Relaxed crystal structures

Ba2PdO2I2 (I4/mmm), relaxed in r2SCAN+rVV10:
{"group": "I4/mmm", "cell": {"a": 4.209, "c": 20.388}, "sites": [["Ba", "4e", 0, 0, 0.4108], ["Pd", "2a", 0, 0, 0], ["I", "4e", 0, 0, 0.1778], ["O", "4c", 0, 0.5, 0]]}

La2HfN2Te2 (I4/mmm), relaxed in r2SCAN+rVV10:
{"group": "I4/mmm", "cell": {"a": 4.313, "c": 16.793}, "sites": [["La", "4e", 0, 0, 0.3977], ["Hf", "2a", 0, 0, 0], ["Te", "4e", 0, 0, 0.1776], ["N", "4c", 0, 0.5, 0]]}

La2HfN2Se2 (I4/mmm), relaxed in r2SCAN+rVV10:
{"group": "I4/mmm", "cell": {"a": 4.265, "c": 15.309}, "sites": [["La", "4e", 0, 0, 0.3863], ["Hf", "2a", 0, 0, 0], ["Se", "4e", 0, 0, 0.178], ["N", "4c", 0, 0.5, 0]]}

Ac2HfN2Se2 (I4/mmm), relaxed in r2SCAN+rVV10:
{"group": "I4/mmm", "cell": {"a": 4.343, "c": 15.723}, "sites": [["Ac", "4e", 0, 0, 0.3849], ["Hf", "2a", 0, 0, 0], ["Se", "4e", 0, 0, 0.1757], ["N", "4c", 0, 0.5, 0]]}

Tl2HgF4 (I4/mmm), relaxed in r2SCAN+rVV10:
{"group": "I4/mmm", "cell": {"a": 4.512, "c": 13.448}, "sites": [["Tl", "4e", 0, 0, 0.3558], ["Hg", "2a", 0, 0, 0], ["F", "4e", 0, 0, 0.1693], ["F", "4c", 0, 0.5, 0]]}
